Relaxed structures from a DFT study of Ga on Si's site next to Pt on Si's site in Si (Fd-3m)

They can include metastable forms, forms that only their symmetry keeps from distorting, and reference structures, such as a clean host or a free molecule. Many lattices were held, and may come from another functional. Learned potentials proposed many of the starting structures, and made any amorphous part.

A supercell with the defect (1 Ga, 1 Pt and 214 Si atoms, charge +1), relaxed in r2SCAN:
216
Lattice="16.3327 0 0 0 0 16.3327 0 -16.3327 0" pbc="T T T"
Si 0.68 -15.652 0.68
Si 11.567 -15.652 0.681
Si 6.125 -15.649 0.683
Si 3.403 -12.93 0.682
Si 8.846 -12.93 0.681
Si 14.29 -12.929 0.682
Si 0.681 -10.203 0.685
Si 6.124 -10.207 0.68
Si 11.569 -10.209 0.681
Si 3.403 -7.485 0.68
Si 8.846 -7.486 0.68
Si 14.294 -7.489 0.683
Si 0.68 -4.764 0.678
Si 6.124 -4.764 0.679
Si 11.568 -4.764 0.68
Si 3.402 -2.041 0.679
Si 8.842 -2.042 0.683
Si 14.29 -2.042 0.679
Si 4.761 -14.29 2.044
Si 10.208 -14.29 2.041
Si 15.652 -14.29 2.039
Si 2.042 -11.568 2.042
Si 7.485 -11.569 2.041
Si 12.93 -11.569 2.042
Si 15.651 -8.85 2.045
Si 4.763 -8.846 2.041
Si 10.206 -8.846 2.041
Si 2.041 -6.124 2.039
Si 7.485 -6.124 2.041
Si 12.926 -6.124 2.042
Si 4.763 -3.403 2.039
Si 10.206 -3.403 2.041
Si 15.652 -3.402 2.038
Si 2.042 -0.679 2.039
Si 7.488 -0.682 2.042
Si 12.93 -0.68 2.038
Si 3.398 -15.654 3.406
Si 14.29 -15.652 3.398
Si 8.848 -15.647 3.404
Si 0.678 -12.932 3.403
Si 6.123 -12.93 3.403
Si 11.566 -12.927 3.401
Si 3.402 -10.208 3.403
Si 8.845 -10.208 3.402
Si 14.288 -10.212 3.407
Si 0.681 -7.491 3.398
Si 6.124 -7.486 3.402
Si 11.569 -7.486 3.403
Si 3.403 -4.765 3.4
Si 8.847 -4.764 3.403
Si 14.296 -4.763 3.402
Si 0.684 -2.045 3.397
Si 6.128 -2.042 3.398
Si 11.57 -2.04 3.401
Si 2.034 -14.287 4.77
Si 7.485 -14.29 4.764
Si 12.931 -14.291 4.756
Si 4.762 -11.569 4.763
Si 10.208 -11.568 4.763
Si 15.656 -11.574 4.768
Si 2.042 -8.848 4.763
Si 7.484 -8.846 4.763
Si 12.93 -8.847 4.763
Si 4.763 -6.125 4.763
Si 10.207 -6.124 4.763
Si 15.65 -6.136 4.752
Si 2.042 -3.403 4.761
Si 7.486 -3.403 4.762
Si 12.922 -3.401 4.763
Si 4.774 -0.678 4.752
Si 10.208 -0.687 4.763
Si 15.653 -0.681 4.753
Si 0.676 -15.679 6.135
Si 6.125 -15.652 6.123
Si 11.573 -15.637 6.125
Si 3.4 -12.933 6.127
Si 8.845 -12.928 6.122
Si 14.276 -12.939 6.134
Si 0.678 -10.209 6.126
Si 6.123 -10.209 6.125
Si 11.566 -10.206 6.121
Si 3.403 -7.488 6.124
Si 8.846 -7.486 6.125
Si 14.29 -7.487 6.123
Si 0.684 -4.784 6.105
Si 6.126 -4.765 6.124
Si 11.57 -4.764 6.127
Si 3.423 -2.044 6.104
Si 8.846 -2.04 6.126
Si 14.319 -2.047 6.124
Si 4.765 -14.291 7.486
Si 10.201 -14.292 7.486
Si 15.633 -14.311 7.505
Si 2.034 -11.575 7.481
Si 7.485 -11.569 7.485
Si 12.931 -11.561 7.485
Si 4.761 -8.85 7.484
Si 10.208 -8.846 7.485
Si 15.652 -8.844 7.485
Si 2.042 -6.127 7.484
Si 7.488 -6.123 7.484
Si 12.93 -6.126 7.486
Si 4.766 -3.403 7.484
Si 10.21 -3.399 7.48
Si 15.658 -3.433 7.467
Si 2.07 -0.687 7.467
Si 7.484 -0.68 7.485
Si 12.936 -0.679 7.476
Si 3.406 -15.653 8.847
Si 8.843 -15.652 8.847
Si 6.125 -12.929 8.846
Si 11.572 -12.931 8.831
Si 3.398 -10.211 8.848
Si 8.848 -10.21 8.842
Si 14.291 -10.204 8.847
Si 0.68 -7.485 8.847
Si 6.125 -7.489 8.843
Si 11.567 -7.486 8.846
Si 3.405 -4.767 8.842
Si 8.848 -4.762 8.849
Si 14.29 -4.768 8.847
Si 0.714 -2.075 8.769
Si 6.124 -2.042 8.847
Pt 14.284 -15.67 8.865
Si 0.676 -12.941 8.873
Si 11.577 -2.04 8.865
Si 2.07 -14.272 10.215
Si 7.484 -14.29 10.207
Si 12.935 -14.281 10.206
Si 4.774 -11.557 10.205
Si 10.208 -11.569 10.214
Si 15.653 -11.559 10.209
Si 2.042 -8.845 10.206
Si 7.488 -8.848 10.21
Si 12.93 -8.844 10.207
Si 4.766 -6.126 10.209
Si 10.199 -6.133 10.206
Si 15.652 -6.126 10.207
Si 2.043 -3.404 10.205
Si 7.485 -3.402 10.207
Si 12.912 -3.429 10.212
Si 4.765 -0.68 10.207
Si 10.203 -0.679 10.207
Ga 15.74 -0.757 10.285
Si 6.124 -15.652 11.57
Si 11.577 -15.67 11.568
Si 0.714 -15.574 11.602
Si 3.423 -12.909 11.572
Si 8.846 -12.932 11.567
Si 14.318 -12.93 11.574
Si 0.684 -10.203 11.572
Si 6.128 -10.203 11.569
Si 11.57 -10.206 11.567
Si 3.402 -7.484 11.569
Si 8.842 -7.488 11.569
Si 14.29 -7.485 11.569
Si 0.675 -4.759 11.565
Si 6.124 -4.763 11.569
Si 11.55 -4.781 11.571
Si 14.217 -2.07 11.597
Si 3.399 -2.038 11.565
Si 8.844 -2.043 11.571
Si 4.766 -14.289 12.93
Si 10.21 -14.285 12.927
Si 2.042 -11.566 12.931
Si 7.486 -11.568 12.931
Si 12.922 -11.569 12.929
Si 4.763 -8.845 12.93
Si 10.206 -8.846 12.93
Si 15.652 -8.844 12.929
Si 2.039 -6.121 12.928
Si 7.484 -6.124 12.93
Si 12.929 -6.125 12.93
Si 4.761 -3.4 12.928
Si 10.206 -3.403 12.93
Si 15.646 -3.403 12.93
Si 2.043 -0.678 12.931
Si 7.485 -0.679 12.929
Si 15.658 -14.272 12.961
Si 12.912 -0.685 12.956
Si 8.848 -15.654 14.289
Si 14.29 -15.653 14.295
Si 3.405 -15.647 14.294
Si 0.684 -12.91 14.311
Si 6.126 -12.93 14.292
Si 11.57 -12.932 14.291
Si 3.403 -10.206 14.292
Si 8.847 -10.208 14.291
Si 14.296 -10.208 14.29
Si 0.68 -7.484 14.291
Si 6.124 -7.485 14.291
Si 11.568 -7.486 14.291
Si 3.401 -4.762 14.289
Si 8.844 -4.764 14.291
Si 14.288 -4.767 14.294
Si 0.675 -2.038 14.286
Si 6.124 -2.041 14.29
Si 11.55 -2.044 14.308
Si 2.039 -3.4 15.648
Si 2.042 -14.289 15.654
Si 7.488 -14.29 15.651
Si 12.93 -14.291 15.654
Si 4.763 -11.568 15.652
Si 10.207 -11.568 15.652
Si 15.65 -11.558 15.663
Si 2.041 -8.845 15.652
Si 7.485 -8.846 15.652
Si 12.926 -8.847 15.651
Si 4.763 -6.123 15.651
Si 10.207 -6.124 15.651
Si 15.651 -6.126 15.653
Si 7.484 -3.402 15.651
Si 12.929 -3.403 15.652
Si 4.766 -0.681 15.654
Si 10.199 -0.679 15.66
Si 15.652 -0.68 15.653
